Relaxed surfaces of ZnAl2Te4 (I-42m)

Miller indices refer to the conventional cell with roughly a = 5.8 Å, c = 11.9 Å. A slab's termination, or an adsorbate's site, needn't be the most stable one. Unless it was free, the lattice is the bulk crystal's, which may come from another functional.

A (001) slab (12 Al, 24 Te and 6 Zn atoms), relaxed in r2SCAN+rVV10:
42
Lattice="5.8222 0 0 0 11.6445 0 0 0 32.1529" pbc="T T F"
Te 1.467 4.36 8.245
Te 4.354 7.282 8.245
Zn 0.001 0.001 8.275
Te 4.085 1.746 8.328
Te 1.739 9.9 8.327
Al 2.911 5.82 9.842
Al 0.044 3.084 9.938
Al 5.779 8.559 9.934
Al 2.912 0.001 10.003
Te 1.291 1.361 11.544
Te 4.534 10.285 11.541
Te 4.438 4.514 11.586
Te 1.383 7.128 11.583
Zn 2.909 2.915 12.991
Zn 2.914 8.729 12.979
Te 1.373 10.291 14.448
Te 4.459 1.354 14.452
Te 1.345 4.458 14.458
Te 4.47 7.187 14.454
Al 5.817 2.906 16.083
Al 2.906 5.827 16.069
Al 0.006 8.738 16.071
Al 2.917 11.64 16.082
Te 1.559 1.546 17.699
Te 4.256 4.276 17.694
Te 1.548 7.38 17.701
Te 4.284 10.087 17.705
Zn 0.003 0.004 19.174
Zn 5.82 5.818 19.162
Te 4.294 1.605 20.57
Te 1.527 4.219 20.567
Te 4.202 7.373 20.609
Te 1.623 10.093 20.612
Al 0.001 8.732 22.15
Al 2.868 0.174 22.219
Al 2.955 5.649 22.215
Al 0 2.913 22.311
Te 1.174 6.987 23.825
Te 4.65 10.477 23.825
Te 1.443 1.451 23.908
Te 4.378 4.373 23.908
Zn 2.912 8.732 23.878

A (103) slab (8 Al, 16 Te and 4 Zn atoms), relaxed in r2SCAN+rVV10:
28
Lattice="5.8222 0 0 -2.9111 10.5757 0 0 0 26.6023" pbc="T T F"
Te 1.398 4.408 6.83
Te 1.593 8.661 7.197
Al 2.526 6.436 7.855
Te 4.248 2.044 8.495
Zn 2.645 10.377 8.697
Al 0.064 4.057 9.002
Te -1.294 6.286 9.526
Te -1.255 10.024 10.369
Al 2.944 1.716 10.755
Te 1.361 3.718 11.298
Zn 3.016 5.75 11.627
Te 1.427 7.837 11.893
Al 2.997 9.854 12.484
Te 4.516 1.473 12.865
Te -1.306 5.254 13.738
Al 0.086 7.449 14.118
Te -1.484 9.466 14.709
Zn 3.016 0.977 14.975
Te 1.361 3.01 15.304
Al 2.944 5.011 15.847
Te 1.656 7.279 16.234
Te 4.528 0.442 17.077
Al 0.064 2.671 17.6
Zn -0.266 6.926 17.906
Te 4.248 4.684 18.107
Al 2.526 0.291 18.747
Te -1.318 8.642 19.406
Te 1.398 2.32 19.773

A (001) slab (16 Al, 32 Te and 8 Zn atoms), relaxed in r2SCAN+rVV10 with the first 18 atoms held:
56
Lattice="5.8222 0 0 0 11.6445 0 0 0 38.1173" pbc="T T F"
Al 2.911 0 16.076
Al 0 2.911 16.076
Al 2.911 5.822 16.076
Al 0 8.733 16.076
Te 1.577 1.577 17.668
Te 4.245 4.245 17.668
Te 1.577 7.399 17.668
Te 4.245 10.068 17.668
Zn 0 0 19.059
Zn 0 5.822 19.059
Te 4.245 1.577 20.449
Te 1.577 4.245 20.449
Te 4.245 7.399 20.449
Te 1.577 10.068 20.449
Al 2.911 0 22.041
Al 0 2.911 22.041
Al 2.911 5.822 22.041
Al 0 8.733 22.041
Te 1.466 4.362 8.247
Te 4.356 7.282 8.247
Zn 0 0 8.294
Te 4.084 1.745 8.332
Te 1.738 9.9 8.332
Al 2.911 5.822 9.845
Al 0.045 3.085 9.941
Al 5.777 8.559 9.94
Al 2.911 0 10.008
Te 1.291 1.362 11.549
Te 4.531 10.282 11.548
Te 4.438 4.516 11.588
Te 1.384 7.128 11.587
Zn 2.911 2.918 12.995
Zn 2.911 8.727 12.994
Te 4.464 1.35 14.448
Te 1.359 10.294 14.448
Te 1.345 4.467 14.453
Te 4.476 7.177 14.453
Te 1.345 1.355 23.664
Te 4.464 4.472 23.669
Te 1.359 7.173 23.67
Te 4.476 10.289 23.664
Zn 2.911 2.905 25.122
Zn 2.911 8.74 25.123
Te 4.438 1.306 26.53
Te 1.384 10.338 26.53
Te 1.291 4.46 26.568
Te 4.531 7.184 26.569
Al 2.911 5.822 28.109
Al 0.045 2.737 28.176
Al 5.777 8.907 28.177
Al 2.911 0 28.272
Te 4.084 4.078 29.785
Zn 0 5.822 29.823
Te 1.738 7.567 29.786
Te 1.466 1.46 29.87
Te 4.356 10.185 29.87
